Relaxed surfaces of PtAlGa (F-43m)

Miller indices refer to the conventional cell with roughly a = 5.9 Å. A slab's termination, or an adsorbate's site, needn't be the most stable one. Unless it was free, the lattice is the bulk crystal's, which may come from another functional.

A (111) slab (3 Al, 3 Ga and 3 Pt atoms), relaxed in RPBE with the first 3 atoms held:
9
Lattice="4.25 0 0 -2.125 3.6806 0 0 0 22.8953" pbc="T T F"
Al 0 0 10.58
Pt 0 2.454 11.448
Ga 2.125 1.227 12.315
Al 2.125 1.227 7.421
Pt 0 0 8.008
Ga 0 2.454 8.837
Al 0 2.454 14.04
Pt 2.125 1.227 14.878
Ga 0 0 15.629

A (111) slab with CO added as an adsorbate (9 Al, 1 C, 9 Ga, 1 O and 9 Pt atoms), relaxed in RPBE with the first 18 atoms held:
29
Lattice="0 7.3612 0 -6.375 3.6806 0 0 0 22.8953" pbc="T T F"
Ga 0 0 6.016
Ga -2.125 3.681 6.016
Ga -4.25 7.361 6.016
Pt -2.125 1.227 6.768
Pt -4.25 4.907 6.768
Pt 0 4.907 6.768
Al -4.25 2.454 7.605
Al 0 2.454 7.605
Al -2.125 6.134 7.605
Ga -2.125 1.227 9.33
Ga -4.25 4.907 9.33
Ga 0 4.907 9.33
Pt -4.25 2.454 10.198
Pt 0 2.454 10.198
Pt -2.125 6.134 10.198
Al 0 0 11.065
Al -2.125 3.681 11.065
Al -4.25 7.361 11.065
Ga -4.327 2.499 12.789
Ga -6.374 6.047 12.788
Ga -2.048 6.179 12.788
Pt -2.124 3.681 13.57
Pt -4.25 7.362 13.571
Pt 0 0.001 14.058
Al -2.208 1.276 14.112
Al 0 4.812 14.118
Al -4.166 4.956 14.116
C -0.001 0.003 15.976
O -0.001 0.003 17.139

A (111) slab with CO added as an adsorbate (9 Al, 1 C, 9 Ga, 1 O and 9 Pt atoms), relaxed in RPBE with the first 18 atoms held:
29
Lattice="0 7.3612 0 -6.375 3.6806 0 0 0 22.8953" pbc="T T F"
Ga 0 0 6.016
Ga -2.125 3.681 6.016
Ga -4.25 7.361 6.016
Pt -2.125 1.227 6.768
Pt -4.25 4.907 6.768
Pt 0 4.907 6.768
Al -4.25 2.454 7.605
Al 0 2.454 7.605
Al -2.125 6.134 7.605
Ga -2.125 1.227 9.33
Ga -4.25 4.907 9.33
Ga 0 4.907 9.33
Pt -4.25 2.454 10.198
Pt 0 2.454 10.198
Pt -2.125 6.134 10.198
Al 0 0 11.065
Al -2.125 3.681 11.065
Al -4.25 7.361 11.065
Ga -4.251 2.472 12.828
Ga -6.36 6.126 12.828
Ga -2.141 6.126 12.828
Pt -2.119 3.677 13.615
Pt -4.251 7.369 13.615
Pt -0.008 7.358 13.615
Al -2.126 1.228 14.164
Al -0.001 4.908 14.164
Al -4.25 4.908 14.276
C -4.267 4.918 16.314
O -4.28 4.925 17.467

A (111) slab with CO added as an adsorbate (9 Al, 1 C, 9 Ga, 1 O and 9 Pt atoms), relaxed in RPBE with the first 18 atoms held:
29
Lattice="0 7.3612 0 -6.375 3.6806 0 0 0 22.8953" pbc="T T F"
Al -2.125 1.227 6.171
Al -4.25 4.907 6.171
Al 0 4.907 6.171
Pt 0 0 6.758
Pt -2.125 3.681 6.758
Pt -4.25 7.361 6.758
Ga -4.25 2.454 7.587
Ga 0 2.454 7.587
Ga -2.125 6.134 7.587
Al 0 0 9.33
Al -2.125 3.681 9.33
Al -4.25 7.361 9.33
Pt -4.25 2.454 10.198
Pt 0 2.454 10.198
Pt -2.125 6.134 10.198
Ga -2.125 1.227 11.065
Ga -4.25 4.907 11.065
Ga 0 4.907 11.065
Al -4.25 2.518 12.761
Al -6.32 6.103 12.761
Al -2.181 6.103 12.761
Pt -2.125 1.227 13.584
Pt 0 4.908 13.584
Pt -4.25 4.908 13.906
Ga -2.011 3.615 14.265
Ga -0.115 7.295 14.265
Ga -4.25 7.494 14.265
C -4.253 4.909 15.845
O -4.256 4.91 17.008

A (111) slab (9 Al, 9 Ga and 9 Pt atoms), relaxed in RPBE with the first 18 atoms held:
27
Lattice="0 7.3612 0 -6.375 3.6806 0 0 0 22.8953" pbc="T T F"
Ga 0 0 6.016
Ga -2.125 3.681 6.016
Ga -4.25 7.361 6.016
Pt -2.125 1.227 6.768
Pt -4.25 4.907 6.768
Pt 0 4.907 6.768
Al -4.25 2.454 7.605
Al 0 2.454 7.605
Al -2.125 6.134 7.605
Ga -2.125 1.227 9.33
Ga -4.25 4.907 9.33
Ga 0 4.907 9.33
Pt -4.25 2.454 10.198
Pt 0 2.454 10.198
Pt -2.125 6.134 10.198
Al 0 0 11.065
Al -2.125 3.681 11.065
Al -4.25 7.361 11.065
Ga -4.254 2.457 12.815
Ga -6.374 6.132 12.815
Ga -2.121 6.136 12.815
Pt 0 0.001 13.626
Pt -2.124 3.681 13.62
Pt -4.25 7.362 13.62
Al -2.125 1.228 14.181
Al -4.249 4.908 14.185
Al 0 4.908 14.187
